Relaxed structures from a DFT study of a C vacancy near the interface of SiO2 on 4H-SiC(11-20)

They can include metastable forms and reference structures, such as a clean host or a free molecule. Learned potentials proposed many of the starting structures, and made any amorphous part.

A periodic cell (C79H4O57Si106, charge -4), relaxed in r2SCAN:
246
Lattice="10.6618 0 0 0 10.0772 0 0.455 0.5969 26.1351" pbc="T T T"
C 8.117 2.099 0.512
C 2.876 2.167 0.598
C 6.445 9.514 0.607
Si 8.168 0.181 0.697
Si 4.571 5.22 0.719
C 4.557 7.107 0.661
C 9.92 7.151 0.724
Si 6.346 7.623 0.679
Si 1.047 2.626 0.796
Si 6.344 2.713 0.783
C 0.921 4.521 0.76
C 6.333 4.588 0.819
Si 9.909 5.326 0.798
Si 0.966 7.941 0.819
Si 2.666 0.273 0.867
Si 9.069 2.689 2.142
Si 0.468 10.042 2.07
Si 5.486 0.139 2.175
C 0.154 2 2.244
Si 3.727 2.705 2.199
C 3.691 4.582 2.235
C 7.257 7.099 2.236
Si 9.043 7.78 2.221
C 9.075 9.657 2.182
C 5.487 2.036 2.267
C 9.029 4.589 2.275
Si 1.902 5.22 2.251
Si 7.26 5.216 2.316
C 1.949 7.084 2.313
Si 3.69 7.728 2.259
C 3.741 9.62 2.262
Si 8.198 0.185 3.715
C 2.824 2.065 3.745
C 8.161 2.079 3.722
C 6.408 9.618 3.731
Si 2.843 0.166 3.781
Si 1.026 2.661 3.763
Si 6.381 2.676 3.787
C 1.032 4.563 3.796
C 6.358 4.568 3.816
Si 4.585 5.212 3.782
Si 9.926 5.215 3.795
C 4.609 7.105 3.783
C 9.925 7.118 3.773
Si 1.058 7.733 3.793
Si 6.379 7.737 3.767
C 1.103 9.604 3.811
Si 0.174 0.166 5.289
Si 5.506 0.163 5.293
C 0.151 2.06 5.321
C 5.488 2.058 5.318
Si 3.707 2.684 5.293
Si 9.042 2.69 5.288
C 3.705 4.572 5.316
C 9.034 4.58 5.329
Si 1.927 5.202 5.323
Si 7.257 5.21 5.333
C 1.934 7.09 5.345
C 7.265 7.105 5.311
Si 3.708 7.726 5.315
Si 9.044 7.737 5.305
C 3.735 9.613 5.322
C 9.052 9.624 5.288
Si 2.829 0.166 6.844
Si 8.16 0.164 6.828
C 2.816 2.061 6.84
C 8.147 2.062 6.837
C 4.6 7.099 6.85
Si 6.38 7.73 6.844
C 6.387 9.615 6.839
Si 1.036 2.685 6.853
Si 6.37 2.683 6.857
C 1.045 4.571 6.865
C 6.369 4.574 6.868
Si 4.592 5.207 6.852
Si 9.931 5.205 6.856
C 9.927 7.103 6.852
Si 1.045 7.727 6.857
C 1.046 9.616 6.854
C 0.146 2.063 8.407
C 5.476 2.058 8.395
Si 3.7 2.681 8.383
Si 9.033 2.688 8.381
C 3.706 4.571 8.394
C 9.044 4.575 8.39
Si 1.93 5.206 8.396
Si 7.268 5.207 8.399
C 1.929 7.099 8.399
C 7.262 7.102 8.384
Si 3.707 7.728 8.383
Si 9.037 7.73 8.382
C 3.712 9.613 8.384
C 9.037 9.617 8.382
Si 0.151 10.247 8.396
Si 5.485 10.242 8.376
C 2.802 2.048 9.915
C 8.136 2.065 9.93
Si 6.359 2.688 9.934
C 1.043 4.572 9.947
C 6.387 4.571 9.931
Si 4.607 5.196 9.927
Si 9.926 5.21 9.921
C 4.604 7.09 9.903
C 9.933 7.102 9.925
Si 1.051 7.729 9.93
Si 6.376 7.729 9.913
C 1.037 9.616 9.934
C 6.361 9.619 9.932
Si 2.814 10.223 9.924
Si 8.146 10.248 9.918
Si 1.03 2.684 9.951
Si 3.69 2.678 11.438
C 7.286 7.096 11.438
Si 3.711 7.717 11.419
C 5.461 2.069 11.488
C 10.789 2.076 11.52
Si 9.017 2.685 11.472
C 3.712 4.561 11.463
C 9.049 4.573 11.465
Si 1.947 5.209 11.48
Si 7.269 5.207 11.454
C 1.934 7.098 11.467
Si 9.05 7.742 11.461
C 3.689 9.597 11.473
C 9.029 9.622 11.453
Si 5.452 10.255 11.495
Si 10.798 10.258 11.46
C 2.75 2.037 12.93
C 4.662 7.042 12.901
Si 6.417 7.742 12.947
C 8.089 2.034 13.007
C 6.388 4.563 13.023
Si 4.608 5.166 12.998
Si 9.962 5.223 12.97
C 9.957 7.108 13.008
Si 1.077 7.746 13.005
C 1.017 9.621 13.013
C 6.342 9.614 13.008
Si 2.803 10.241 13.014
Si 8.104 10.202 12.993
Si 1.03 2.725 13.067
Si 6.331 2.675 13.057
C 1.096 4.62 13.058
Si 3.581 2.594 14.449
Si 8.978 2.726 14.443
Si 3.861 7.688 14.389
C 9.047 4.608 14.49
Si 7.289 5.286 14.498
C 7.27 7.142 14.513
C 2.079 7.207 14.535
Si 9.022 7.703 14.519
C 3.731 9.528 14.51
C 9.012 9.558 14.489
Si 10.72 10.213 14.509
C 5.357 2.023 14.565
C 10.726 2.032 14.6
C 3.735 4.499 14.595
Si 2.008 5.325 14.585
Si 5.452 10.231 14.564
H 8.527 9.942 15.392
H 2.856 2.114 15.642
O 4.757 7.236 15.726
O 0.977 5.057 15.829
O 6.2 9.449 15.845
O 5.432 2.691 15.949
O 6.437 4.993 15.873
Si 10.031 5.317 15.904
O 9.708 6.925 15.862
Si 6.286 7.808 15.949
O 3.097 9.418 15.891
O 0.59 9.48 15.879
O 8.463 2.348 15.989
O 0.354 2.418 16.02
Si 4.98 4.284 15.992
Si 1.791 8.395 15.962
Si 9.702 2.817 16.945
O 9.629 4.436 17.232
O 4.319 4.666 17.424
O 6.883 7.455 17.435
O 1.605 7.582 17.353
O 9.703 2.091 18.365
Si 1.646 7.789 18.941
Si 7.067 8.11 18.903
Si 4.494 4.322 18.976
O 8.505 8.871 18.983
O 5.769 9.058 19.129
O 3.906 2.871 19.296
O 6.063 4.319 19.34
O 3.207 8.079 19.251
O 0.529 8.9 19.341
O 3.686 10.476 19.609
O 1.336 6.467 19.836
Si 9.296 2.122 19.92
O 3.716 5.375 19.909
Si 4.333 9.047 19.864
Si 9.739 9.195 20.002
O 7.744 2.484 20.121
O 7.05 7.074 20.137
Si 3.257 1.774 20.257
O 1.66 1.99 20.262
O 9.618 0.653 20.464
Si 6.821 3.697 20.628
O 10.132 3.196 20.785
Si 2.42 5.733 20.807
Si 0.967 2.978 21.344
O 7.636 4.89 21.326
O 1.727 4.404 21.39
O 9.621 8.365 21.367
O 4.524 8.682 21.423
Si 7.02 6.357 21.589
O 5.756 3.216 21.708
O 3.68 1.794 21.809
O 2.917 6.674 22.031
O 5.51 6.378 22.185
Si 4.3 7.438 22.448
Si 4.967 2.215 22.686
O 7.943 7.025 22.709
O 1.035 2.285 22.801
Si 8.872 8.334 22.804
O 5.864 0.931 22.994
O 7.937 9.612 23.071
Si 7.166 0.671 23.942
O 8.036 2.042 23.925
O 4.289 8.024 23.939
O 9.975 8.139 23.939
O 4.537 2.956 24.026
O 10.057 3.706 24.053
Si 0.887 3.098 24.204
O 2.237 4.015 24.331
O 7.595 4.555 24.419
Si 8.646 3.296 24.779
Si 3.657 3.708 25.155
Si 10.217 8.863 25.375
O 9.156 10.117 25.447
O 6.432 10.425 25.37
O 4.336 5.156 25.493
Si 7.771 5.77 25.525
O 7.454 7.394 25.471
Si 3.855 8.395 25.483
O 0.98 9.552 25.518
O 0.833 2.379 25.642
O 9.373 5.551 25.686
O 3.633 10.018 25.694
H 6.027 2.874 25.751
O 2.455 7.685 25.831
H 1.884 5.552 26.033

A periodic cell (C79H4O57Si106, charge -3, net moment 1 μB), relaxed in r2SCAN:
246
Lattice="10.6618 0 0 0 10.0772 0 0.455 0.5969 26.1351" pbc="T T T"
C 8.118 2.112 0.523
C 2.822 2.064 0.607
C 6.461 9.519 0.611
Si 8.179 0.198 0.705
Si 4.573 5.202 0.722
C 4.577 7.09 0.666
C 10.02 7.212 0.743
Si 6.357 7.626 0.681
Si 1.141 7.991 0.697
Si 2.633 0.053 0.785
Si 1.032 2.614 0.796
Si 6.342 2.721 0.783
C 0.927 4.516 0.764
C 6.342 4.594 0.824
Si 9.94 5.369 0.799
Si 9.049 2.726 2.15
Si 0.318 0.099 2.186
Si 5.469 0.147 2.168
Si 3.694 2.669 2.181
C 3.679 4.567 2.235
Si 1.899 5.23 2.247
C 7.28 7.115 2.236
Si 3.693 7.725 2.248
Si 9.073 7.792 2.221
C 9.066 9.676 2.219
C 0.13 2.048 2.277
C 5.472 2.041 2.264
C 9.033 4.62 2.276
Si 7.262 5.232 2.315
C 1.946 7.104 2.301
C 3.724 9.609 2.257
Si 8.169 0.2 3.736
C 8.144 2.094 3.727
C 6.389 9.624 3.734
Si 2.824 0.169 3.77
C 2.808 2.065 3.751
Si 1.02 2.689 3.784
Si 6.363 2.685 3.783
C 1.029 4.58 3.805
C 6.353 4.576 3.817
Si 4.577 5.21 3.775
Si 9.924 5.228 3.801
C 4.612 7.1 3.781
C 9.927 7.129 3.785
Si 1.054 7.742 3.785
Si 6.379 7.742 3.763
C 1.071 9.617 3.833
Si 0.158 0.175 5.315
Si 5.486 0.167 5.289
C 0.14 2.071 5.333
C 5.475 2.064 5.321
Si 3.694 2.688 5.291
Si 9.031 2.701 5.288
C 3.696 4.576 5.321
C 9.027 4.59 5.334
Si 1.922 5.216 5.324
Si 7.251 5.218 5.333
C 1.932 7.105 5.345
C 7.263 7.112 5.315
Si 3.708 7.731 5.308
Si 9.04 7.746 5.309
C 3.715 9.618 5.322
C 9.035 9.635 5.304
Si 2.814 0.17 6.843
Si 8.144 0.174 6.835
C 2.804 2.067 6.842
C 8.136 2.072 6.843
Si 6.372 7.737 6.842
C 6.37 9.623 6.842
Si 1.027 2.693 6.859
Si 6.358 2.69 6.853
C 1.034 4.581 6.872
C 6.361 4.581 6.871
Si 4.586 5.212 6.851
Si 9.921 5.218 6.857
C 4.595 7.105 6.852
C 9.924 7.113 6.858
Si 1.041 7.736 6.859
C 1.033 9.623 6.874
C 5.466 2.067 8.399
C 10.796 2.071 8.413
Si 3.688 2.687 8.377
Si 9.021 2.695 8.385
C 3.697 4.577 8.396
C 9.03 4.584 8.396
Si 1.923 5.214 8.399
Si 7.255 5.216 8.396
C 1.926 7.107 8.405
C 7.258 7.11 8.387
Si 3.701 7.734 8.381
Si 9.033 7.738 8.385
C 3.699 9.62 8.39
C 9.024 9.624 8.389
Si 5.472 10.249 8.377
Si 10.8 10.253 8.401
C 2.792 2.058 9.914
C 8.124 2.07 9.932
Si 6.348 2.691 9.936
C 1.034 4.58 9.949
C 6.37 4.578 9.937
Si 4.592 5.208 9.925
Si 9.921 5.215 9.923
C 4.599 7.099 9.907
C 9.929 7.11 9.93
Si 1.043 7.737 9.932
Si 6.372 7.735 9.914
C 1.022 9.626 9.945
C 6.351 9.624 9.931
Si 2.801 10.233 9.924
Si 8.134 10.251 9.919
Si 1.019 2.692 9.952
Si 3.675 2.683 11.439
C 7.281 7.104 11.443
Si 3.704 7.721 11.423
C 5.448 2.073 11.488
C 10.776 2.085 11.523
Si 9.005 2.693 11.467
C 3.7 4.566 11.466
C 9.038 4.582 11.465
Si 1.934 5.215 11.479
Si 7.259 5.213 11.461
C 1.93 7.105 11.471
Si 9.046 7.746 11.464
C 3.679 9.604 11.473
C 9.014 9.628 11.46
Si 5.441 10.258 11.479
Si 10.785 10.264 11.472
C 2.737 2.039 12.925
C 4.654 7.043 12.904
Si 6.401 7.746 12.95
C 8.081 2.044 13.006
Si 6.323 2.685 13.046
C 6.378 4.571 13.025
Si 4.599 5.167 13.003
Si 9.95 5.234 12.973
C 9.953 7.116 13.012
Si 1.072 7.75 13.011
C 1.004 9.625 13.019
C 6.319 9.626 13.002
Si 2.783 10.239 13.006
Si 8.09 10.213 12.994
Si 1.02 2.728 13.068
C 1.083 4.625 13.059
Si 3.568 2.598 14.443
Si 8.969 2.73 14.447
Si 3.854 7.686 14.395
C 9.036 4.611 14.488
Si 7.281 5.298 14.499
C 2.072 7.208 14.539
C 7.262 7.154 14.509
Si 9.016 7.708 14.526
C 3.719 9.527 14.506
C 8.995 9.563 14.488
Si 10.704 10.217 14.515
C 5.348 2.035 14.567
C 10.716 2.037 14.598
C 3.723 4.503 14.597
Si 1.992 5.329 14.597
Si 5.441 10.23 14.571
H 8.507 9.944 15.391
H 2.861 2.098 15.639
O 4.752 7.25 15.733
O 0.961 5.057 15.833
O 6.194 9.461 15.841
O 5.451 2.695 15.908
O 6.43 5.002 15.87
Si 10.015 5.317 15.913
O 9.697 6.926 15.863
O 3.073 9.444 15.86
O 0.571 9.475 15.878
O 8.449 2.347 15.982
O 0.338 2.427 16.014
Si 4.977 4.286 15.993
Si 6.285 7.817 15.956
Si 1.78 8.399 15.967
Si 9.684 2.812 16.951
O 9.607 4.432 17.231
O 4.327 4.629 17.43
O 6.907 7.466 17.423
O 1.616 7.587 17.353
O 9.685 2.078 18.361
Si 1.672 7.776 18.949
Si 7.099 8.107 18.902
Si 4.504 4.284 18.988
O 8.538 8.865 18.979
O 5.795 9.049 19.124
O 3.241 8.046 19.233
O 3.928 2.826 19.29
O 6.073 4.295 19.348
O 0.56 8.891 19.351
O 3.682 10.442 19.621
O 1.352 6.452 19.835
Si 9.297 2.104 19.926
O 3.709 5.332 19.904
Si 4.357 9.022 19.86
Si 9.767 9.182 20.011
O 7.742 2.448 20.134
O 7.097 7.05 20.112
Si 3.264 1.746 20.264
O 1.67 1.979 20.27
O 9.643 0.64 20.465
Si 6.833 3.675 20.64
O 10.137 3.186 20.774
Si 2.425 5.707 20.812
O 7.679 4.863 21.311
Si 0.965 2.962 21.35
O 1.721 4.389 21.406
O 9.644 8.354 21.376
O 4.561 8.644 21.411
Si 7.059 6.33 21.563
O 5.765 3.216 21.727
O 3.692 1.775 21.814
O 2.944 6.648 22.025
O 5.537 6.312 22.116
Si 4.349 7.383 22.417
Si 4.977 2.198 22.693
O 7.943 7.025 22.699
O 1.01 2.267 22.808
Si 8.886 8.325 22.81
O 5.889 0.921 22.985
O 7.974 9.618 23.082
Si 7.188 0.677 23.933
O 8.056 2.051 23.921
O 4.418 7.937 23.914
O 4.541 2.915 24.043
O 9.971 8.127 23.962
O 10.061 3.733 24.067
Si 0.872 3.081 24.212
O 2.236 3.972 24.346
O 7.612 4.571 24.433
Si 8.652 3.304 24.779
Si 3.645 3.641 25.175
Si 3.946 8.369 25.423
Si 10.262 8.878 25.374
O 1.046 9.543 25.43
O 6.487 10.444 25.373
O 4.333 5.084 25.53
Si 7.784 5.788 25.532
O 7.462 7.409 25.473
O 3.817 10.011 25.549
O 9.219 10.142 25.482
O 0.784 2.373 25.659
H 6.03 2.882 25.75
O 9.389 5.613 25.699
O 2.534 7.643 25.733
H 1.9 5.54 26.037

A periodic cell (C79H4O57Si106, charge -1, net moment 1 μB), relaxed in r2SCAN:
246
Lattice="10.6618 0 0 0 10.0772 0 0.455 0.5969 26.1351" pbc="T T T"
C 8.116 2.119 0.528
C 2.775 2.005 0.622
Si 1.2 7.907 0.592
C 6.466 9.52 0.61
Si 8.187 0.21 0.693
Si 4.574 5.182 0.721
C 4.587 7.076 0.665
Si 6.365 7.626 0.674
Si 2.635 10.069 0.746
Si 1.005 2.618 0.784
Si 6.339 2.725 0.777
C 0.924 4.518 0.76
C 6.346 4.596 0.822
Si 9.942 5.377 0.8
C 10.058 7.237 0.752
Si 5.458 0.155 2.155
Si 3.676 2.656 2.184
Si 9.026 2.748 2.15
C 3.669 4.562 2.235
Si 1.896 5.233 2.237
C 7.29 7.122 2.231
Si 3.699 7.718 2.239
Si 9.08 7.79 2.222
C 3.703 9.608 2.245
C 9.083 9.678 2.218
Si 0.246 0.213 2.258
C 5.459 2.046 2.259
C 0.115 2.098 2.297
C 9.031 4.634 2.278
Si 7.259 5.238 2.311
C 1.939 7.125 2.268
Si 8.164 0.206 3.742
C 8.136 2.099 3.727
C 6.383 9.628 3.724
Si 2.822 0.17 3.776
C 2.799 2.067 3.758
Si 1.023 2.717 3.8
Si 6.353 2.691 3.78
C 1.031 4.601 3.806
C 6.351 4.581 3.815
Si 4.574 5.207 3.774
Si 9.92 5.236 3.804
C 4.611 7.101 3.773
C 9.927 7.135 3.787
Si 1.052 7.743 3.779
Si 6.382 7.742 3.757
C 1.053 9.626 3.832
Si 0.148 0.186 5.327
Si 5.484 0.177 5.283
C 0.138 2.081 5.337
C 5.471 2.071 5.322
Si 3.691 2.694 5.295
Si 9.025 2.709 5.29
C 3.693 4.583 5.322
C 9.024 4.596 5.335
Si 1.922 5.227 5.326
Si 7.247 5.221 5.331
C 1.931 7.117 5.334
C 7.26 7.118 5.312
Si 3.709 7.733 5.303
Si 9.036 7.75 5.309
C 3.712 9.623 5.319
C 9.028 9.641 5.307
Si 2.81 0.178 6.847
Si 8.139 0.185 6.839
C 2.803 2.074 6.845
C 8.134 2.08 6.844
C 4.593 7.111 6.849
Si 6.368 7.739 6.841
C 6.365 9.627 6.841
Si 1.026 2.703 6.865
Si 6.357 2.698 6.854
C 1.031 4.592 6.873
C 6.36 4.587 6.871
Si 4.585 5.217 6.852
Si 9.917 5.225 6.859
C 9.922 7.121 6.858
Si 1.038 7.743 6.858
C 1.031 9.631 6.876
C 5.466 2.074 8.401
C 10.795 2.079 8.416
Si 3.687 2.696 8.379
Si 9.019 2.703 8.386
C 3.696 4.585 8.397
C 9.027 4.591 8.399
Si 1.921 5.221 8.402
Si 7.252 5.22 8.396
C 1.925 7.116 8.402
C 7.257 7.115 8.386
Si 3.702 7.736 8.376
Si 9.033 7.742 8.386
C 3.694 9.624 8.393
C 9.022 9.632 8.39
Si 5.469 10.256 8.379
Si 10.8 10.261 8.401
C 2.793 2.069 9.915
C 8.125 2.077 9.933
Si 6.348 2.698 9.941
C 6.364 4.587 9.942
Si 4.588 5.214 9.929
Si 9.92 5.22 9.926
C 4.595 7.108 9.909
C 9.927 7.116 9.929
Si 1.037 7.741 9.933
Si 6.371 7.738 9.915
C 1.018 9.633 9.949
C 6.351 9.628 9.928
Si 2.797 10.253 9.925
Si 8.129 10.258 9.922
Si 1.018 2.701 9.955
C 1.034 4.589 9.95
Si 3.671 2.689 11.443
C 7.282 7.115 11.45
Si 3.707 7.723 11.434
C 5.448 2.076 11.492
C 10.776 2.091 11.524
Si 9.005 2.702 11.469
C 3.698 4.572 11.471
C 9.037 4.59 11.465
Si 1.931 5.22 11.483
Si 7.259 5.217 11.47
C 1.931 7.114 11.469
Si 9.053 7.746 11.464
C 3.681 9.613 11.47
C 9.009 9.633 11.466
Si 5.446 10.261 11.462
Si 10.786 10.268 11.485
C 2.736 2.044 12.927
C 4.649 7.045 12.909
C 8.086 2.057 13.007
Si 6.332 2.697 13.047
C 6.379 4.58 13.03
Si 4.597 5.168 13.013
Si 9.949 5.24 12.979
C 9.953 7.123 13.014
Si 6.384 7.748 12.957
Si 1.072 7.753 13.018
C 0.999 9.629 13.025
C 6.306 9.639 12.999
Si 2.765 10.242 13.001
Si 8.085 10.237 12.996
Si 1.019 2.734 13.073
C 1.081 4.631 13.06
Si 3.567 2.603 14.45
Si 3.852 7.688 14.403
Si 8.973 2.74 14.456
C 9.034 4.62 14.491
Si 7.282 5.307 14.508
C 2.071 7.214 14.542
C 7.26 7.167 14.506
Si 9.019 7.71 14.537
C 3.717 9.53 14.494
C 8.987 9.566 14.481
Si 10.697 10.226 14.526
C 5.355 2.048 14.578
C 10.718 2.045 14.603
C 3.722 4.507 14.601
Si 1.989 5.333 14.608
Si 5.446 10.23 14.589
H 8.494 9.943 15.385
H 2.869 2.09 15.645
O 4.751 7.266 15.739
O 0.957 5.061 15.838
O 3.058 9.479 15.825
O 6.195 9.471 15.845
O 5.465 2.701 15.895
O 6.427 5.014 15.873
Si 10.011 5.32 15.927
O 9.697 6.931 15.865
O 0.559 9.474 15.88
O 8.445 2.349 15.979
O 0.332 2.434 16.016
Si 4.979 4.293 16.007
Si 6.287 7.822 15.969
Si 1.778 8.409 15.973
Si 9.676 2.81 16.963
O 9.597 4.432 17.234
O 4.332 4.617 17.439
O 6.925 7.474 17.418
O 1.635 7.596 17.352
O 9.666 2.07 18.363
Si 7.119 8.109 18.907
Si 4.509 4.26 19
Si 1.692 7.765 18.957
O 8.559 8.862 18.976
O 5.81 9.046 19.12
O 3.268 8.015 19.225
O 3.94 2.794 19.278
O 6.078 4.274 19.357
O 0.582 8.881 19.358
O 3.665 10.415 19.62
O 1.363 6.438 19.833
Si 9.292 2.089 19.935
O 3.707 5.298 19.917
Si 4.369 9.008 19.853
Si 9.788 9.175 20.012
O 7.122 7.038 20.103
O 7.735 2.416 20.156
Si 3.259 1.727 20.255
O 1.668 1.979 20.265
O 9.664 0.631 20.471
Si 6.837 3.655 20.651
O 10.132 3.181 20.772
Si 2.425 5.69 20.819
Si 0.959 2.956 21.345
O 7.696 4.841 21.311
O 1.713 4.383 21.428
O 9.653 8.346 21.379
O 4.58 8.63 21.404
Si 7.078 6.31 21.549
O 5.766 3.212 21.748
O 3.687 1.762 21.807
O 2.956 6.635 22.029
O 5.551 6.28 22.087
Si 4.374 7.356 22.388
Si 4.97 2.178 22.684
O 7.944 7.012 22.699
O 0.991 2.253 22.808
Si 8.887 8.311 22.802
O 5.882 0.899 22.98
O 7.984 9.606 23.099
Si 7.181 0.668 23.919
O 8.047 2.044 23.927
O 4.486 7.902 23.894
O 9.964 8.113 23.969
O 4.528 2.86 24.058
O 10.053 3.742 24.077
Si 0.854 3.065 24.205
O 2.222 3.947 24.364
O 7.612 4.574 24.438
Si 8.642 3.302 24.766
Si 3.627 3.592 25.171
Si 4.002 8.328 25.383
Si 10.268 8.879 25.359
O 1.082 9.495 25.401
O 6.496 10.446 25.377
Si 7.785 5.797 25.523
O 7.465 7.418 25.471
O 3.831 9.969 25.529
O 9.256 10.158 25.491
O 4.324 5.021 25.563
O 0.754 2.365 25.666
H 6.03 2.879 25.744
O 9.391 5.652 25.702
O 2.588 7.579 25.673
H 1.895 5.526 26.025

A periodic cell (C79H4O57Si106, charge +1, net moment 1 μB), relaxed in r2SCAN:
246
Lattice="10.6618 0 0 0 10.0772 0 0.455 0.5969 26.1351" pbc="T T T"
C 8.095 2.112 0.527
C 2.816 2.085 0.587
C 4.552 7.079 0.64
C 6.455 9.504 0.593
Si 2.877 0.228 0.683
Si 8.158 0.221 0.696
Si 0.994 2.595 0.744
Si 4.559 5.182 0.703
C 9.955 7.091 0.741
Si 1.071 7.534 0.656
Si 6.352 7.609 0.65
Si 6.318 2.717 0.762
C 0.887 4.485 0.753
C 6.316 4.587 0.802
Si 9.852 5.258 0.788
Si 8.986 2.716 2.15
Si 5.476 0.151 2.156
Si 3.689 2.687 2.203
C 3.654 4.573 2.221
Si 1.873 5.183 2.237
C 1.916 7.125 2.241
C 7.254 7.099 2.219
Si 3.698 7.712 2.216
Si 9.037 7.733 2.234
C 3.679 9.616 2.204
C 9.06 9.638 2.21
C 5.451 2.039 2.256
C 0.108 2.07 2.267
C 8.991 4.587 2.285
Si 7.222 5.213 2.304
Si 0.129 0.233 2.356
C 2.788 2.068 3.741
C 8.123 2.071 3.724
C 6.362 9.609 3.716
Si 2.811 0.178 3.772
Si 8.136 0.184 3.765
Si 1.016 2.706 3.801
Si 6.341 2.68 3.789
C 1.01 4.589 3.792
C 6.327 4.57 3.807
Si 4.557 5.204 3.778
Si 9.891 5.21 3.807
C 4.579 7.104 3.751
C 9.902 7.11 3.779
Si 1.016 7.721 3.788
Si 6.361 7.724 3.758
C 1.041 9.609 3.796
Si 0.126 0.178 5.34
Si 5.469 0.17 5.293
C 0.126 2.07 5.321
C 5.458 2.061 5.316
Si 3.682 2.69 5.305
Si 9.008 2.695 5.3
C 3.676 4.578 5.312
C 9.006 4.58 5.328
Si 1.905 5.212 5.333
Si 7.228 5.208 5.336
C 1.912 7.106 5.312
C 7.238 7.105 5.301
Si 3.69 7.727 5.303
Si 9.014 7.731 5.32
C 3.694 9.617 5.294
C 9.014 9.623 5.302
Si 2.8 0.173 6.849
C 2.792 2.066 6.836
C 8.123 2.068 6.838
C 4.575 7.104 6.834
C 9.906 7.108 6.848
Si 6.352 7.729 6.847
C 6.35 9.617 6.832
Si 8.124 0.175 6.851
Si 1.015 2.694 6.871
Si 6.345 2.689 6.864
C 1.017 4.582 6.862
C 6.346 4.578 6.865
Si 4.571 5.209 6.858
Si 9.902 5.212 6.866
Si 1.022 7.729 6.86
C 1.022 9.619 6.856
C 5.457 2.066 8.396
C 10.786 2.07 8.406
Si 3.679 2.689 8.386
Si 9.01 2.694 8.394
C 3.685 4.578 8.39
C 9.016 4.582 8.393
Si 1.91 5.211 8.407
Si 7.24 5.211 8.403
C 1.913 7.107 8.388
C 7.244 7.107 8.378
Si 3.69 7.728 8.38
Si 9.02 7.732 8.394
C 3.683 9.616 8.38
C 9.012 9.621 8.383
Si 5.459 10.249 8.387
Si 10.789 10.253 8.405
C 2.786 2.062 9.909
C 8.118 2.069 9.928
Si 6.342 2.691 9.948
C 1.026 4.581 9.944
C 6.356 4.58 9.937
Si 4.58 5.207 9.935
Si 9.912 5.213 9.931
C 4.586 7.101 9.901
C 9.918 7.108 9.922
Si 1.028 7.733 9.935
Si 6.362 7.731 9.922
C 1.011 9.625 9.937
C 6.344 9.621 9.922
Si 2.79 10.246 9.929
Si 8.121 10.251 9.929
Si 1.012 2.694 9.96
Si 3.667 2.684 11.448
C 7.276 7.109 11.447
Si 3.701 7.717 11.438
C 5.443 2.071 11.489
C 10.772 2.085 11.518
Si 9.001 2.696 11.473
C 3.694 4.566 11.467
C 9.032 4.583 11.461
Si 1.927 5.214 11.486
Si 7.254 5.212 11.474
C 1.926 7.108 11.462
Si 9.047 7.739 11.468
C 3.676 9.607 11.463
C 9.005 9.626 11.461
Si 5.441 10.256 11.468
Si 10.78 10.262 11.488
C 2.735 2.039 12.925
C 4.646 7.041 12.908
C 8.083 2.052 13.002
C 6.376 4.575 13.027
Si 4.595 5.164 13.017
Si 9.948 5.236 12.981
C 9.951 7.118 13.009
Si 1.071 7.748 13.021
Si 6.381 7.744 12.964
C 0.997 9.624 13.02
C 6.303 9.634 12.998
Si 2.764 10.237 13.004
Si 8.082 10.232 12.999
Si 1.017 2.73 13.076
Si 6.329 2.693 13.051
C 1.079 4.626 13.057
Si 3.857 7.684 14.413
Si 3.565 2.598 14.455
Si 8.972 2.736 14.453
C 9.035 4.615 14.487
Si 7.286 5.305 14.507
C 2.072 7.21 14.541
C 7.261 7.165 14.509
Si 9.019 7.707 14.539
C 3.72 9.525 14.495
C 8.986 9.563 14.478
Si 10.695 10.222 14.528
C 5.354 2.044 14.58
C 10.717 2.041 14.6
C 3.722 4.503 14.602
Si 1.99 5.33 14.612
Si 5.447 10.225 14.598
H 8.493 9.939 15.383
H 2.862 2.083 15.645
O 4.76 7.263 15.747
O 0.958 5.056 15.838
O 3.058 9.478 15.822
O 5.464 2.699 15.894
O 6.436 5.011 15.871
Si 10.012 5.317 15.928
O 9.701 6.928 15.862
O 0.558 9.468 15.879
O 6.2 9.467 15.851
O 8.44 2.344 15.972
O 0.329 2.434 16.009
Si 4.986 4.293 16.004
Si 6.297 7.82 15.987
Si 1.78 8.407 15.974
Si 9.671 2.809 16.954
O 9.593 4.429 17.232
O 4.365 4.634 17.445
O 6.953 7.486 17.441
O 1.656 7.599 17.358
O 9.659 2.066 18.354
Si 7.186 8.129 18.924
Si 4.575 4.266 18.994
Si 1.753 7.776 18.956
O 8.637 8.867 18.991
O 5.88 9.072 19.142
O 3.343 7.993 19.206
O 4.062 2.775 19.257
O 6.139 4.325 19.376
O 0.666 8.911 19.377
O 3.675 10.4 19.599
Si 4.42 9.014 19.829
Si 9.319 2.108 19.927
O 3.756 5.266 19.94
O 1.422 6.462 19.855
Si 9.866 9.208 20.013
Si 3.312 1.735 20.204
O 1.73 2.037 20.209
O 7.768 2.435 20.198
O 7.211 7.098 20.169
O 9.717 0.661 20.48
O 10.174 3.209 20.743
Si 6.888 3.696 20.666
Si 2.479 5.694 20.822
Si 1.003 2.984 21.297
O 7.759 4.863 21.348
O 9.76 8.409 21.411
O 4.619 8.652 21.394
O 1.743 4.409 21.457
Si 7.207 6.353 21.603
O 3.724 1.774 21.769
O 5.817 3.256 21.778
O 3.049 6.613 22.041
O 5.693 6.373 22.199
Si 4.44 7.383 22.371
Si 4.996 2.193 22.643
O 1.027 2.258 22.766
O 8.158 6.984 22.757
Si 9.024 8.344 22.834
O 5.886 0.897 22.968
O 8.008 9.555 23.169
Si 7.172 0.642 23.902
O 8.054 2.002 23.947
O 4.449 7.964 23.888
O 4.514 2.847 24.038
O 10.171 8.291 23.996
Si 0.858 3.065 24.149
O 10.045 3.711 24.063
O 2.201 3.987 24.351
O 7.558 4.527 24.416
Si 8.629 3.287 24.741
Si 3.63 3.654 25.093
Si 3.951 8.293 25.365
O 6.458 10.43 25.37
O 4.311 5.073 25.519
Si 7.741 5.765 25.479
O 7.459 7.397 25.46
Si 10.298 8.922 25.47
O 9.305 10.192 25.525
O 0.797 2.337 25.615
O 2.514 7.54 25.619
O 3.684 9.931 25.569
H 6.005 2.853 25.739
O 9.342 5.553 25.665
H 1.832 5.469 25.994
O 1.096 9.561 25.995
